Relaxed crystal structures

PTeCl9 (Ima2), relaxed in r2SCAN+D4:
{"group": "Ima2", "cell": {"a": 16.763, "b": 12.269, "c": 12.074}, "sites": [["P", "8c", 0.0102, 0.2246, 0], ["Te", "4b", 0.25, 0.0327, 0.2904], ["Te", "4b", 0.25, 0.599, 0.2129], ["Cl", "4b", 0.25, 0.0968, 0.7198], ["Cl", "4b", 0.25, 0.123, 0.1117], ["Cl", "4b", 0.25, 0.1967, 0.3969], ["Cl", "4b", 0.25, 0.5817, 0.9818], ["Cl", "4b", 0.25, 0.6129, 0.4094], ["Cl", "4b", 0.25, 0.6742, 0.6908], ["Cl", "8c", 0.0514, 0.6321, 0.5999], ["Cl", "8c", 0.0617, 0.6835, 0.9155], ["Cl", "8c", 0.0718, 0.1309, 0.9005], ["Cl", "8c", 0.0831, 0.1843, 0.5849], ["Cl", "8c", 0.099, 0.5892, 0.2154], ["Cl", "8c", 0.0994, 0.0428, 0.2879]]}

PSeCl9 (Ima2), relaxed in r2SCAN+D4:
{"group": "Ima2", "cell": {"a": 16.703, "b": 11.929, "c": 11.674}, "sites": [["P", "8c", 0.0109, 0.2249, 0], ["Se", "4b", 0.25, 0.0325, 0.2914], ["Se", "4b", 0.25, 0.6022, 0.2166], ["Cl", "4b", 0.25, 0.088, 0.7272], ["Cl", "4b", 0.25, 0.1161, 0.1117], ["Cl", "4b", 0.25, 0.1918, 0.3905], ["Cl", "4b", 0.25, 0.5787, 0.9741], ["Cl", "4b", 0.25, 0.6257, 0.403], ["Cl", "4b", 0.25, 0.6767, 0.6832], ["Cl", "8c", 0.0519, 0.6297, 0.6017], ["Cl", "8c", 0.06, 0.679, 0.9129], ["Cl", "8c", 0.0731, 0.1282, 0.8974], ["Cl", "8c", 0.0844, 0.1825, 0.5886], ["Cl", "8c", 0.106, 0.5962, 0.2128], ["Cl", "8c", 0.1063, 0.0407, 0.2885]]}

SbTeCl9 (P63), relaxed in r2SCAN+D4:
{"group": "P6_3", "cell": {"a": 6.453, "c": 17.79}, "sites": [["Sb", "2b", "1/3", "2/3", 0], ["Te", "2b", "1/3", "2/3", 0.6798], ["Cl", "6c", 0.6269, 0.6403, 0.9303], ["Cl", "6c", 0.0549, 0.7091, 0.0842], ["Cl", "6c", 0.9574, 0.3059, 0.249]]}

PTeCl9 (P4/n), relaxed in r2SCAN+D4:
{"group": "P4/n", "origin": 2, "cell": {"a": 10.667, "c": 5.635}, "sites": [["P", "2a", 0.25, 0.75, 0], ["Te", "2c", 0.25, 0.25, 0.3093], ["Cl", "2c", 0.25, 0.25, 0.7311], ["Cl", "8g", 0.4487, 0.3734, 0.3283], ["Cl", "8g", 0.6092, 0.2932, 0.7945]]}

PTeBr9 (Ima2), relaxed in r2SCAN+D4:
{"group": "Ima2", "cell": {"a": 18.353, "b": 12.82, "c": 12.735}, "sites": [["P", "8c", 0.0124, 0.2217, 0], ["Te", "4b", 0.25, 0.0242, 0.2913], ["Te", "4b", 0.25, 0.5929, 0.213], ["Br", "4b", 0.25, 0.1085, 0.7102], ["Br", "4b", 0.25, 0.1179, 0.109], ["Br", "4b", 0.25, 0.1924, 0.4007], ["Br", "4b", 0.25, 0.5956, 0.9777], ["Br", "4b", 0.25, 0.6062, 0.4116], ["Br", "4b", 0.25, 0.6777, 0.6833], ["Br", "8c", 0.0528, 0.6283, 0.604], ["Br", "8c", 0.0544, 0.6725, 0.9124], ["Br", "8c", 0.0704, 0.1188, 0.8952], ["Br", "8c", 0.0886, 0.1887, 0.5902], ["Br", "8c", 0.1024, 0.5832, 0.2149], ["Br", "8c", 0.1024, 0.0321, 0.2867]]}

(POBr3)(Br2)3 (P63), relaxed in r2SCAN+D4:
{"group": "P6_3", "cell": {"a": 11.174, "c": 6.88}, "sites": [["P", "2b", "1/3", "2/3", 0.378], ["O", "2b", "1/3", "2/3", 0.5932], ["Br", "6c", 0.1265, 0.564, 0.257], ["Br", "6c", 0.7817, 0.6011, 0.2432], ["Br", "6c", 0.8495, 0.8322, 0.2973]]}

PSeCl9 (P4/nmm), relaxed in r2SCAN+D4:
{"group": "P4/nmm", "origin": 2, "cell": {"a": 10.532, "c": 5.281}, "sites": [["P", "2a", 0.75, 0.25, 0], ["Se", "2c", 0.25, 0.25, 0.3186], ["Cl", "2c", 0.25, 0.25, 0.7378], ["Cl", "8i", 0.25, 0.5994, 0.786], ["Cl", "8j", 0.0905, 0.0905, 0.3023]]}

(POBr3)(Br2)3 (P21/m), relaxed in r2SCAN+D4:
{"group": "P2_1/m", "cell": {"a": 14.039, "b": 7.089, "c": 7.784, "beta": 108.65}, "sites": [["P", "2e", 0.8537, 0.25, 0.7736], ["O", "2e", 0.8466, 0.25, 0.9574], ["Br", "2e", 0.7116, 0.25, 0.5559], ["Br", "4f", 0.936, 0.007, 0.7208], ["Br", "2e", 0.4359, 0.25, 0.5418], ["Br", "2e", 0.3153, 0.25, 0.2178], ["Br", "2e", 0.6727, 0.25, 1.0453], ["Br", "2e", 0.5298, 0.25, 0.1328], ["Br", "2e", 0.3092, 0.25, 0.7126], ["Br", "2e", 0.1906, 0.25, 0.8982]]}

(POBr3)(Br2)3 (P-1), relaxed in r2SCAN+D4:
{"group": "P-1", "cell": {"a": 4.934, "b": 7.688, "c": 19.047, "alpha": 83.92, "beta": 89.11, "gamma": 89.89}, "sites": [["P", "2i", 0.4127, 0.275, 0.4092], ["O", "2i", 0.7085, 0.2752, 0.4081], ["Br", "2i", 0.2435, 0.0615, 0.3565], ["Br", "2i", 0.2425, 0.5153, 0.3555], ["Br", "2i", 0.234, 0.2489, 0.5147], ["Br", "2i", 0.1579, 0.1133, 0], ["Br", "2i", 0.6566, 0.3857, -0.0004], ["Br", "2i", 0.7527, 0.0837, 0.1842], ["Br", "2i", 0.4156, 0.8324, 0.189], ["Br", "2i", 0.089, 0.3346, 0.1771], ["Br", "2i", 0.7553, 0.5822, 0.184]]}
